Relaxed structures: Pm-3m NiAl(110) on Pm-3m ScAl3(110)

2 cells of NiAl(110) on 1 of ScAl3(110), with [1-10] along [001]; the film is strained by +1.0% and +1.0% in the plane and −0.3% along its normal. The learned potential PET-MAD placed the film on the substrate, for up to three pairs of terminations. DFT then relaxed up to 6 Å on each side of the interface, with the rest of the substrate held and the rest of the film rigid, and the same atoms of each slab alone.

The interface (24 Al, 12 Ni and 4 Sc atoms), relaxed in r2SCAN+rVV10:
40
Lattice="4.0794 0 0 0 5.7692 0 0 0 35.84" pbc="T T F"
Sc 4.077 0.005 6.97
Al 0 2.89 7.004
Al 2.04 1.46 8.379
Al 2.04 4.316 8.377
Al 4.079 0.001 9.866
Sc 4.079 2.886 9.936
Al 2.04 1.436 11.317
Al 2.041 4.336 11.315
Sc 0.001 0.001 12.761
Al 0.001 2.885 12.812
Al 2.042 1.436 14.23
Al 2.042 4.334 14.23
Al 0.003 0 15.702
Sc 0.003 2.885 15.708
Al 2.043 1.335 16.968
Al 2.043 4.435 16.968
Al 0.004 1.442 18.802
Ni 2.043 2.885 18.798
Al 0.004 4.328 18.802
Ni 2.044 0 18.982
Ni 0.005 0 20.811
Ni 0.005 2.885 20.813
Al 2.045 1.466 20.879
Al 2.045 4.303 20.879
Ni 2.046 0 22.87
Al 0.006 1.44 22.853
Ni 2.046 2.885 22.889
Al 0.006 4.33 22.853
Ni 0.006 0 24.888
Al 2.046 1.443 24.878
Ni 0.006 2.884 24.888
Al 2.046 4.327 24.878
Ni 2.047 0 26.845
Ni 2.047 2.884 26.845
Al 0.007 1.443 26.899
Al 0.007 4.327 26.899
Ni 0.007 0 28.81
Ni 0.007 2.885 28.81
Al 2.047 1.443 28.94
Al 2.047 4.328 28.94

The strained slab of Pm-3m NiAl(110) alone (12 Al and 12 Ni atoms), relaxed in r2SCAN+rVV10:
24
Lattice="4.0794 0 0 0 5.7692 0 0 0 24" pbc="T T F"
Al 0.011 1.44 6.876
Al 0.011 4.325 6.876
Ni 2.051 2.882 7.068
Ni 2.051 5.767 7.068
Al 2.051 1.44 8.962
Ni 0.011 2.882 8.981
Al 2.051 4.325 8.962
Ni 0.011 5.767 8.981
Al 0.011 1.44 10.984
Ni 2.051 2.883 10.967
Al 0.011 4.325 10.984
Ni 2.051 5.767 10.967
Al 2.051 1.44 12.998
Ni 0.011 2.882 13.007
Al 2.051 4.325 12.998
Ni 0.011 5.767 13.007
Al 0.012 1.441 15.019
Ni 2.052 2.882 14.964
Al 0.012 4.325 15.019
Ni 2.052 5.767 14.964
Ni 0.012 2.883 16.929
Ni 0.012 5.767 16.929
Al 2.052 1.441 17.06
Al 2.052 4.326 17.06

The interface (24 Al, 12 Ni and 4 Sc atoms), relaxed in r2SCAN+rVV10:
40
Lattice="4.0794 0 0 0 5.7692 0 0 0 35.84" pbc="T T F"
Al 2.04 1.375 6.8
Al 2.039 4.391 6.8
Al 4.075 5.769 7.993
Sc 4.078 2.884 8.223
Al 2.039 1.429 9.613
Al 2.04 4.341 9.613
Sc 4.077 0.001 11.064
Al 4.078 2.884 11.078
Al 2.038 1.436 12.546
Al 2.038 4.335 12.546
Al 4.079 0.001 13.928
Sc 4.079 2.885 14
Al 2.04 1.446 15.413
Al 2.04 4.325 15.413
Sc 0 0 16.77
Al 0.001 2.884 16.927
Ni 0.002 1.453 19.041
Al 2.042 2.878 18.953
Ni 0.002 4.305 19.041
Al 2.041 5.763 19.012
Ni 2.042 1.45 21.003
Al 0.002 2.879 21.049
Ni 2.042 4.308 21.002
Al 0.002 5.763 21.029
Ni 0.003 1.435 23.049
Al 2.042 2.879 23.042
Ni 0.003 4.323 23.049
Al 2.042 5.763 23.029
Ni 2.042 1.436 25.064
Al 0.003 2.879 25.055
Ni 2.042 4.321 25.064
Al 0.003 5.764 25.055
Ni 0.004 1.436 27.021
Ni 0.004 4.321 27.021
Al 2.043 2.88 27.076
Al 2.043 5.764 27.076
Ni 2.043 1.437 28.986
Ni 2.043 4.322 28.986
Al 0.004 2.88 29.117
Al 0.004 5.764 29.117
